Relaxed structures from a DFT study of one Sr atom on free-standing pristine monolayer 1H-MoS2

They can include metastable forms and reference structures, such as a clean host or a free molecule. Learned potentials proposed many of the starting structures, and made any amorphous part.

A slab (Mo27S54Sr), relaxed in r2SCAN+rVV10:
82
Lattice="14.2758 8.2421 0 -14.2758 8.2421 0 0 0 17" pbc="T T F"
S -1.593 0.919 6.011
S 1.59 0.919 6.011
S -6.353 3.667 5.963
S -3.181 3.676 5.968
S -0.001 3.669 5.983
S 3.179 3.675 5.968
S 6.351 3.667 5.963
S -11.1 6.408 5.984
S -7.934 6.413 5.968
S -4.763 6.414 5.961
S -1.589 6.408 5.968
S 1.586 6.408 5.968
S 4.761 6.414 5.96
S 7.932 6.413 5.968
S 11.097 6.408 5.984
S -9.504 9.158 5.968
S -6.342 9.159 5.961
S -3.175 9.154 5.961
S -0.001 9.15 5.963
S 3.172 9.154 5.961
S 6.339 9.159 5.96
S 9.502 9.158 5.968
S -4.757 11.906 5.968
S -1.594 11.893 5.968
S 1.592 11.893 5.968
S 4.754 11.906 5.968
S -0.001 14.646 6.011
Mo -3.22 1.859 7.525
Mo -0.001 1.873 7.549
Mo 3.218 1.859 7.525
Mo -7.933 4.58 7.519
Mo -4.77 4.588 7.518
Mo -1.592 4.587 7.53
Mo 1.59 4.587 7.53
Mo 4.767 4.588 7.518
Mo 7.931 4.58 7.519
Mo -12.656 7.306 7.549
Mo -9.509 7.327 7.53
Mo -6.345 7.328 7.516
Mo -3.176 7.327 7.516
Mo -0.001 7.325 7.519
Mo 3.173 7.327 7.516
Mo 6.342 7.328 7.516
Mo 9.506 7.327 7.53
Mo 12.654 7.306 7.549
Mo -7.92 10.078 7.518
Mo -4.759 10.072 7.516
Mo -1.59 10.061 7.518
Mo 1.588 10.061 7.518
Mo 4.757 10.072 7.516
Mo 7.917 10.078 7.518
Mo -3.178 12.813 7.53
Mo -0.001 12.767 7.525
Mo 3.176 12.813 7.53
S -1.651 0.953 9.07
S 1.648 0.952 9.07
S -6.354 3.668 9.071
S -3.196 3.688 9.077
S -0.001 3.698 9.095
S 3.193 3.688 9.077
S 6.351 3.668 9.071
S -11.074 6.394 9.095
S -7.921 6.41 9.073
S -4.763 6.418 9.07
S -1.592 6.421 9.074
S 1.59 6.421 9.074
S 4.761 6.417 9.069
S 7.918 6.41 9.073
S 11.072 6.393 9.095
S -0.001 9.149 9.071
S -9.485 9.165 9.077
S -6.338 9.158 9.07
S -3.178 9.152 9.07
S 3.175 9.152 9.069
S 6.336 9.158 9.069
S 9.483 9.165 9.077
S -4.766 11.896 9.074
S -1.598 11.874 9.077
S 1.596 11.873 9.077
S 4.764 11.896 9.073
S -0.001 14.579 9.071
Sr -0.002 0.001 11.04

A slab (Mo27S54Sr), relaxed in r2SCAN+rVV10:
82
Lattice="14.2758 8.2421 0 -14.2758 8.2421 0 0 0 17" pbc="T T F"
S 1.602 0.926 5.939
S -6.35 3.666 5.934
S -3.177 3.669 5.936
S 0.007 3.669 5.935
S 3.18 3.666 5.933
S 6.348 3.667 5.931
S -11.096 6.416 5.935
S -7.929 6.414 5.928
S -4.759 6.413 5.928
S -1.585 6.41 5.93
S 1.589 6.413 5.927
S 4.758 6.414 5.928
S 7.926 6.416 5.936
S -9.512 9.165 5.934
S -6.343 9.159 5.928
S -3.169 9.155 5.934
S -0.002 9.154 5.934
S 3.173 9.158 5.928
S 6.342 9.165 5.934
S 9.503 9.168 5.939
S -4.758 11.901 5.936
S -1.585 11.891 5.94
S 1.587 11.901 5.936
S 4.757 11.909 5.93
S -1.585 0.918 5.975
S 11.103 6.412 5.975
S 0.002 14.654 5.975
Mo 3.185 1.84 7.495
Mo -3.21 1.853 7.497
Mo 0.039 1.853 7.497
Mo -7.934 4.584 7.483
Mo -4.764 4.589 7.485
Mo -1.585 4.585 7.487
Mo 1.594 4.588 7.485
Mo 4.763 4.584 7.483
Mo 7.928 4.579 7.487
Mo -9.506 7.331 7.485
Mo -6.344 7.329 7.481
Mo -3.172 7.324 7.483
Mo 0.001 7.324 7.483
Mo 3.173 7.328 7.481
Mo 6.336 7.33 7.485
Mo 12.691 7.327 7.528
Mo -12.653 7.351 7.497
Mo 9.483 7.352 7.497
Mo -7.926 10.077 7.483
Mo -4.761 10.067 7.485
Mo -1.585 10.063 7.495
Mo 1.59 10.066 7.485
Mo 4.755 10.077 7.483
Mo 7.92 10.082 7.495
Mo -3.169 12.782 7.497
Mo -0.002 12.781 7.497
Mo 3.177 12.821 7.487
S -1.585 0.983 9.038
S -6.353 3.677 9.039
S -3.182 3.689 9.04
S 0.012 3.689 9.04
S 3.183 3.677 9.039
S 6.345 3.665 9.037
S -11.077 6.41 9.04
S -7.924 6.414 9.036
S -4.762 6.417 9.036
S -1.585 6.414 9.036
S 1.591 6.417 9.036
S 4.753 6.414 9.036
S 7.906 6.41 9.041
S 11.048 6.38 9.039
S -3.177 9.146 9.04
S 0.006 9.146 9.039
S -9.501 9.162 9.04
S -6.345 9.154 9.036
S 3.175 9.154 9.036
S 6.331 9.162 9.039
S -4.772 11.887 9.041
S 1.602 11.886 9.04
S 4.76 11.907 9.037
S 0.058 14.622 9.039
S 1.613 0.933 9.056
S 9.492 9.175 9.056
S -1.585 11.878 9.056
Sr 12.69 7.329 11.073

A slab (Mo27S54Sr), relaxed in r2SCAN+rVV10:
82
Lattice="14.2758 8.2421 0 -14.2758 8.2421 0 0 0 17" pbc="T T F"
S -3.179 9.137 5.847
S 6.349 9.137 5.847
S -4.757 11.886 5.848
S -1.589 11.878 5.847
S 1.585 11.872 5.85
S 4.76 11.878 5.847
S 7.927 11.886 5.848
S -3.182 3.645 5.856
S -0.001 3.645 5.885
S 3.171 3.645 5.885
S -7.94 6.391 5.855
S -4.767 6.394 5.851
S -1.595 6.391 5.86
S 1.585 6.381 5.869
S 4.766 6.39 5.859
S 7.937 6.394 5.85
S -12.691 9.132 5.892
S -9.524 9.14 5.874
S -6.354 9.141 5.854
S -0.002 9.128 5.853
S 3.172 9.128 5.853
S 9.524 9.141 5.854
S 12.695 9.141 5.874
S -7.924 11.887 5.855
S -3.166 14.633 5.855
S -0.003 14.619 5.851
S 3.174 14.619 5.851
Mo -0.014 1.814 7.44
Mo -4.769 4.563 7.407
Mo -1.615 4.564 7.415
Mo 1.585 4.575 7.437
Mo 4.785 4.564 7.415
Mo -9.526 7.295 7.416
Mo -6.35 7.307 7.407
Mo -3.185 7.313 7.406
Mo -0.002 7.306 7.417
Mo 3.172 7.305 7.417
Mo 6.355 7.313 7.406
Mo 9.52 7.307 7.407
Mo -1.591 10.048 7.403
Mo 1.585 10.044 7.405
Mo 4.762 10.048 7.403
Mo -11.091 10.056 7.439
Mo -7.927 10.062 7.416
Mo -4.761 10.054 7.404
Mo 7.931 10.054 7.404
Mo 11.097 10.061 7.416
Mo -6.337 12.805 7.407
Mo -3.172 12.797 7.403
Mo -0.004 12.788 7.404
Mo 3.174 12.788 7.404
Mo 6.342 12.797 7.403
Mo -1.58 15.537 7.416
Mo 1.585 15.499 7.406
S -3.201 3.649 8.97
S -0.037 3.667 8.982
S 3.208 3.668 8.98
S -7.932 6.382 8.96
S -4.768 6.396 8.96
S -1.605 6.405 8.965
S 1.585 6.411 8.983
S 4.776 6.404 8.965
S 7.938 6.396 8.96
S -12.691 9.09 8.977
S -9.5 9.125 8.98
S -6.342 9.139 8.962
S -3.179 9.14 8.959
S -0.005 9.142 8.961
S 3.175 9.142 8.961
S 6.349 9.14 8.959
S 9.512 9.139 8.962
S 12.67 9.125 8.98
S -7.904 11.891 8.97
S -4.752 11.884 8.958
S -1.591 11.876 8.957
S 1.585 11.871 8.957
S 4.762 11.876 8.957
S 7.922 11.884 8.958
S -3.174 14.624 8.96
S -0.004 14.602 8.967
S 3.174 14.602 8.967
Sr 1.587 2.708 11.153

A slab (Mo27S54Sr), relaxed in r2SCAN+rVV10:
82
Lattice="14.2758 8.2421 0 -14.2758 8.2421 0 0 0 17" pbc="T T F"
S -3.15 9.137 5.245
S -3.146 3.631 5.283
S 0.046 3.601 5.323
S 3.21 3.617 5.326
S -7.978 6.387 5.29
S -4.755 6.386 5.254
S -1.559 6.381 5.25
S 1.619 6.377 5.26
S 4.796 6.396 5.251
S 7.978 6.402 5.264
S -9.544 9.094 5.342
S -6.339 9.14 5.267
S 0.029 9.144 5.251
S 9.56 9.149 5.289
S 3.203 9.151 5.252
S 6.381 9.16 5.254
S -7.902 11.883 5.271
S -4.715 11.896 5.267
S -1.542 11.894 5.289
S 1.645 11.944 5.296
S 4.766 11.948 5.28
S 7.931 11.903 5.287
S -3.092 14.655 5.328
S -1.497 0.888 5.363
S -12.592 8.981 5.634
S 0.195 14.673 5.557
Mo -4.742 4.568 6.827
Mo -1.565 4.574 6.833
Mo 4.81 4.588 6.834
Mo -6.331 7.303 6.821
Mo -3.155 7.305 6.801
Mo 0.028 7.309 6.804
Mo 3.207 7.315 6.805
Mo 6.377 7.324 6.809
Mo 9.536 7.319 6.845
Mo -4.732 10.05 6.81
Mo -1.566 10.034 6.818
Mo 1.614 10.049 6.819
Mo -7.9 10.067 6.847
Mo 4.792 10.065 6.811
Mo 7.952 10.065 6.833
Mo -6.311 12.808 6.82
Mo -3.135 12.785 6.848
Mo -3.154 1.824 6.867
Mo 0.035 1.835 6.942
Mo 1.623 4.579 6.858
Mo -9.455 7.312 6.921
Mo -11.047 10.092 6.942
Mo 0.038 12.745 6.887
Mo 3.207 12.761 6.901
Mo 6.342 12.82 6.855
Mo -1.543 15.569 6.914
S 3.084 14.69 8.167
S -6.327 3.655 8.39
S -3.161 3.676 8.393
S 0.008 3.731 8.425
S 3.243 3.739 8.427
S -7.888 6.414 8.431
S -4.734 6.401 8.37
S -1.566 6.414 8.365
S 1.619 6.428 8.376
S 4.795 6.426 8.371
S 7.941 6.397 8.376
S -6.306 9.14 8.373
S -3.156 9.121 8.365
S 0.028 9.123 8.368
S 3.204 9.135 8.359
S 6.364 9.145 8.374
S 9.521 9.15 8.403
S -1.58 11.825 8.406
S 1.62 11.838 8.427
S -7.882 11.905 8.39
S -4.74 11.868 8.377
S 4.768 11.857 8.418
S -3.192 14.613 8.413
S -1.586 0.948 8.464
S -9.446 9.16 8.459
S -0.074 14.5 8.61
S 1.625 1.274 8.785
Mo -12.681 7.427 9.592
Sr -1.595 15.536 10.723
S 1.079 15.598 11.755

A slab (Mo27S54Sr), relaxed in r2SCAN+rVV10:
82
Lattice="14.2758 8.2421 0 -14.2758 8.2421 0 0 0 17" pbc="T T F"
S -1.618 0.938 5.355
S -0.053 3.657 5.413
S 3.165 3.665 5.428
S 11.006 6.434 5.369
S 7.86 6.452 5.442
S -4.833 11.902 5.425
S -1.646 11.867 5.4
S -6.413 3.704 5.51
S -3.228 3.667 5.484
S 6.29 3.688 5.454
S -8.042 6.419 5.493
S -4.82 6.411 5.488
S -1.642 6.413 5.467
S 1.539 6.425 5.454
S 4.707 6.452 5.455
S -9.553 9.123 5.453
S -3.222 9.148 5.467
S -6.399 9.161 5.464
S -0.054 9.172 5.455
S 3.118 9.202 5.463
S 6.287 9.216 5.478
S 9.464 9.206 5.465
S 1.622 11.983 5.453
S 4.702 12.008 5.481
S 0.127 14.681 5.589
S -12.635 8.831 5.966
Mo -1.625 15.535 6.823
Mo -0.023 1.819 6.899
Mo -3.229 12.83 6.948
Mo -0.123 12.853 6.885
Mo 3.187 1.883 6.98
Mo -1.621 4.574 7.019
Mo 1.549 4.562 6.987
Mo 4.713 4.621 7.016
Mo 7.881 4.61 6.992
Mo -6.408 7.341 7.036
Mo -3.223 7.328 7.034
Mo -0.051 7.336 7.013
Mo 3.121 7.357 7.012
Mo 6.287 7.365 7.017
Mo 9.459 7.357 6.989
Mo -7.972 10.104 7.02
Mo -4.808 10.085 7.009
Mo -1.639 10.081 7.019
Mo 1.516 10.106 7.004
Mo 4.695 10.131 7.03
Mo 7.883 10.105 7.043
Mo 11.09 10.055 7.007
Mo -8.008 4.622 7.071
Mo -4.804 4.588 7.052
Mo -9.568 7.389 7.064
Mo 3.149 12.867 7.075
S -11.433 6.603 8.315
S -0.005 3.588 8.524
S 1.539 6.401 8.549
S 11.105 6.419 8.478
S 12.812 9.022 8.494
S -4.8 11.937 8.534
S -1.644 11.99 8.54
S 1.452 12 8.515
S -3.187 3.639 8.578
S 3.114 3.672 8.564
S 6.307 3.705 8.562
S -4.812 6.426 8.597
S -1.623 6.403 8.579
S 4.704 6.448 8.574
S 7.887 6.44 8.556
S -8.019 6.484 8.609
S -9.587 9.227 8.597
S -6.391 9.187 8.574
S -3.223 9.175 8.577
S -0.048 9.172 8.569
S 3.098 9.198 8.566
S 6.28 9.191 8.583
S 9.496 9.165 8.569
S 4.662 11.945 8.622
S 7.878 11.929 8.612
Sr -0.662 14.646 10.079
Mo -11.611 6.927 10.662
S -13.01 8.598 10.769
S 1.659 13.4 11.419
S -9.777 7.283 11.645
